Relaxed structures from a DFT study of HCN adsorbed on Al/Ni-terminated NiAl(110)

They can include metastable forms and reference structures, such as a clean host or a free molecule. Learned potentials proposed many of the starting structures, and made any amorphous part.

A slab (Al32CHNNi32), relaxed in rev-vdW-DF2 with the first 32 atoms held:
67
Lattice="9.9787 0 0 -3.3262 9.408 0 0 0 22.5" pbc="T T F"
Ni 0 0 6
Al 2.495 0 6
Ni 4.989 0 6
Al 7.484 0 6
Al -0.832 2.352 6
Ni 1.663 2.352 6
Al 4.158 2.352 6
Ni 6.652 2.352 6
Ni -1.663 4.704 6
Al 0.832 4.704 6
Ni 3.326 4.704 6
Al 5.821 4.704 6
Al -2.495 7.056 6
Ni 0 7.056 6
Al 2.495 7.056 6
Ni 4.989 7.056 6
Al 0.832 1.176 8.037
Ni 3.326 1.176 8.037
Al 5.821 1.176 8.037
Ni 8.316 1.176 8.037
Ni 0 3.528 8.037
Al 2.495 3.528 8.037
Ni 4.989 3.528 8.037
Al 7.484 3.528 8.037
Al -0.832 5.88 8.037
Ni 1.663 5.88 8.037
Al 4.158 5.88 8.037
Ni 6.653 5.88 8.037
Ni -1.663 8.232 8.037
Al 0.832 8.232 8.037
Ni 3.326 8.232 8.037
Al 5.821 8.232 8.037
Ni 4.978 0.011 10.022
Ni 9.968 0.007 10.013
Al 4.161 2.35 10.042
Ni 6.639 2.36 10.023
Al 5.819 4.715 10.028
Ni 4.98 7.064 10.013
Al 7.468 7.067 10.041
Al -0.842 9.406 10.028
Al 7.475 0.007 10.053
Al -0.835 2.363 10.084
Ni 1.661 2.384 10.069
Ni -1.642 4.72 10.06
Al 0.828 4.707 10.085
Ni 3.296 4.696 10.069
Ni -0.008 7.031 10.06
Al 2.483 7.056 10.083
Ni 3.319 1.125 11.95
Ni 8.288 1.152 11.989
Ni 5.035 3.552 11.95
Ni 6.622 5.889 11.954
Ni -1.681 8.258 11.954
Ni 3.34 8.265 11.989
Al 0.81 1.146 12.134
Ni -0.082 3.475 12.117
Al 7.453 3.517 12.146
Al 4.179 5.91 12.134
Ni 1.686 5.976 12.116
Al 0.832 8.265 12.146
Al 5.813 1.181 12.175
Al 2.655 3.414 12.175
Al -0.93 5.95 12.15
Al 5.813 8.238 12.163
N 1.409 4.296 13.191
C 0.359 5.039 13.511
H 0.132 5.201 14.58

A slab (Al32CHNNi32), relaxed in rev-vdW-DF2 with the first 32 atoms held:
67
Lattice="9.9787 0 0 -3.3262 9.408 0 0 0 22.5" pbc="T T F"
Ni 0 0 6
Al 2.495 0 6
Ni 4.989 0 6
Al 7.484 0 6
Al -0.832 2.352 6
Ni 1.663 2.352 6
Al 4.158 2.352 6
Ni 6.652 2.352 6
Ni -1.663 4.704 6
Al 0.832 4.704 6
Ni 3.326 4.704 6
Al 5.821 4.704 6
Al -2.495 7.056 6
Ni 0 7.056 6
Al 2.495 7.056 6
Ni 4.989 7.056 6
Al 0.832 1.176 8.037
Ni 3.326 1.176 8.037
Al 5.821 1.176 8.037
Ni 8.316 1.176 8.037
Ni 0 3.528 8.037
Al 2.495 3.528 8.037
Ni 4.989 3.528 8.037
Al 7.484 3.528 8.037
Al -0.832 5.88 8.037
Ni 1.663 5.88 8.037
Al 4.158 5.88 8.037
Ni 6.653 5.88 8.037
Ni -1.663 8.232 8.037
Al 0.832 8.232 8.037
Ni 3.326 8.232 8.037
Al 5.821 8.232 8.037
Al 7.473 0.001 10.032
Al -0.826 2.356 10.043
Al 4.179 2.365 10.04
Ni 6.679 2.354 10.021
Ni -1.65 4.69 10.019
Al 0.835 4.701 10.037
Ni 3.328 4.718 10.009
Al 5.825 4.705 10.044
Al 7.479 7.045 10.037
Al 2.5 7.05 10.043
Ni 4.987 7.061 10.016
Ni -0.001 0.018 10.057
Ni 1.676 2.31 10.094
Ni 0.009 7.091 10.104
Al -0.842 9.395 10.116
Ni 1.628 9.376 10.079
Ni 3.346 8.233 11.949
Ni 8.294 1.168 11.959
Ni 3.403 1.361 12.028
Ni -0.004 3.548 11.968
Ni 5.019 3.569 11.979
Ni 1.668 5.863 11.961
Ni 6.641 5.861 11.974
Al 5.847 1.198 12.126
Al 2.504 3.597 12.14
Ni -1.814 8.046 12.069
Al 0.714 1.25 12.222
Al 7.487 3.527 12.175
Al -0.835 5.825 12.152
Al 4.157 5.885 12.164
Al 5.759 8.208 12.152
Al 0.941 8.154 12.278
N 2.043 0.245 13.037
C -0.067 9.37 13.54
H 3.5 0.304 14.562
